Relaxed crystal structures

YRh4B4 (P42/nmc), relaxed in PBE:
{"group": "P4_2/nmc", "origin": 2, "cell": {"a": 5.33, "c": 7.45}, "sites": [["Y", "2a", 0.75, 0.25, 0.75], ["Rh", "8g", 0.25, 0.5015, 0.6048], ["B", "8g", 0.25, 0.0807, 0.8999]]}

TaNb3B4 (Pmm2), relaxed in PBE:
{"group": "Pmm2", "cell": {"a": 3.303, "b": 3.17, "c": 8.744}, "sites": [["Ta", "1a", 0, 0, 0.146], ["Nb", "1b", 0, 0.5, 0.8553], ["Nb", "1c", 0.5, 0, 0.6458], ["Nb", "1d", 0.5, 0.5, 0.3552], ["B", "1a", 0, 0, 0.4417], ["B", "1b", 0, 0.5, 0.5587], ["B", "1c", 0.5, 0, 0.9423], ["B", "1d", 0.5, 0.5, 0.0601]]}

ZrTaNbB4 (Imm2), relaxed in PBE:
{"group": "Imm2", "cell": {"a": 3.383, "b": 3.175, "c": 14.22}, "sites": [["Zr", "2b", 0, 0.5, 0], ["Nb", "2a", 0, 0, 0.1861], ["Ta", "2a", 0, 0, 0.8135], ["B", "2a", 0, 0, 0.3655], ["B", "2a", 0, 0, 0.6343], ["B", "2b", 0, 0.5, 0.4343], ["B", "2b", 0, 0.5, 0.5657]]}

NbB (Pnma), relaxed in PBE:
{"group": "Pnma", "cell": {"a": 6.157, "b": 3.178, "c": 4.698}, "sites": [["Nb", "4c", 0.1749, 0.25, 0.1236], ["B", "4c", 0.0314, 0.25, 0.6002]]}

TaNb4B5 (Cmcm), relaxed in PBE:
{"group": "Cmcm", "cell": {"a": 16.523, "b": 8.753, "c": 3.167}, "sites": [["Ta", "4c", 0, 0.1456, 0.25], ["Nb", "8g", 0.1998, 0.145, 0.25], ["Nb", "8g", 0.3999, 0.1451, 0.25], ["B", "4c", 0, 0.4419, 0.25], ["B", "8g", 0.2002, 0.4419, 0.25], ["B", "8g", 0.4005, 0.4416, 0.25]]}
